Relaxed structures: CdS0.625Te0.375/ZnTe on ZnTe(001)

Each layer is strained to the substrate's lattice, and an alloy is one quasirandom cell.

A superlattice of the two layers (Cd24S17Te31Zn24), relaxed in r2SCAN:
96
Lattice="8.6083 0 0 0 8.6083 0 0 0 36.6212" pbc="T T T"
Cd 0 0.04 0.825
Cd 4.304 0 0.889
Cd 0 4.259 0.891
Cd 4.304 4.303 0.949
S 2.126 0.032 2.258
S 6.482 0.032 2.258
S 2.127 4.27 2.345
S 6.482 4.27 2.345
Cd 2.032 6.49 3.647
Cd 6.577 6.49 3.647
Cd 2.145 2.11 3.77
Cd 6.464 2.11 3.77
S 4.304 2.048 5.174
S 0 2.085 5.184
S 0 6.542 5.194
Te 4.304 6.525 5.265
Cd 0 4.316 6.453
Cd 4.304 4.101 6.647
Cd 0 0.018 6.75
Cd 4.304 0.175 6.952
S 2.093 0.077 8.288
S 6.516 0.077 8.288
Te 2.089 4.253 8.313
Te 6.519 4.253 8.313
Cd 2.159 6.628 9.801
Cd 6.45 6.628 9.801
Cd 1.992 2.005 9.994
Cd 6.618 2.005 9.994
S 0 2.085 11.587
Te 4.305 2.096 11.586
Te 0 6.499 11.583
Te 4.304 6.506 11.603
Cd 0 4.136 13.115
Cd 0 0.145 13.24
Cd 4.304 4.291 13.326
Cd 4.304 0.007 13.444
S 2.083 4.235 14.646
S 6.526 4.235 14.646
S 2.085 0.059 14.737
S 6.524 0.059 14.737
Cd 1.964 6.425 15.993
Cd 6.644 6.425 15.993
Cd 2.128 2.174 16.195
Cd 6.481 2.174 16.195
Te 4.304 6.447 17.528
S 0 2.156 17.643
S 4.304 2.165 17.595
S 0 6.439 17.633
Zn 0 4.286 18.815
Zn 0 8.604 18.794
Zn 4.304 0.16 18.87
Zn 4.304 4.155 18.892
Te 2.135 0.021 20.366
Te 6.473 0.021 20.366
Te 2.133 4.279 20.382
Te 6.475 4.279 20.382
Zn 2.129 2.147 21.931
Zn 6.479 2.147 21.931
Zn 2.156 6.457 21.881
Zn 6.452 6.457 21.881
Te 4.304 2.149 23.439
Te 0 6.458 23.422
Te 4.304 6.456 23.425
Te 0 2.151 23.48
Zn 0 4.323 24.981
Zn 4.304 4.308 24.973
Zn 0 8.591 24.983
Zn 4.304 8.602 24.974
Te 2.153 4.309 26.513
Te 6.455 4.309 26.513
Te 2.153 8.604 26.513
Te 6.454 8.604 26.513
Zn 2.151 2.152 28.048
Zn 6.457 2.152 28.048
Zn 2.151 6.457 28.054
Zn 6.457 6.458 28.054
Te 0 2.149 29.586
Te 4.304 2.15 29.582
Te 0 6.459 29.589
Te 4.304 6.458 29.577
Zn 0 0.001 31.133
Zn 0 4.303 31.119
Zn 4.304 4.31 31.106
Zn 4.304 8.602 31.115
Te 2.159 4.31 32.645
Te 6.449 4.31 32.645
Te 2.159 8.603 32.66
Te 6.449 8.603 32.66
Zn 2.18 2.159 34.18
Zn 6.428 2.159 34.18
Zn 2.154 6.451 34.203
Zn 6.455 6.451 34.203
Te 0 2.171 35.656
Te 4.304 2.169 35.73
Te 0 6.437 35.722
Te 4.304 6.439 35.734
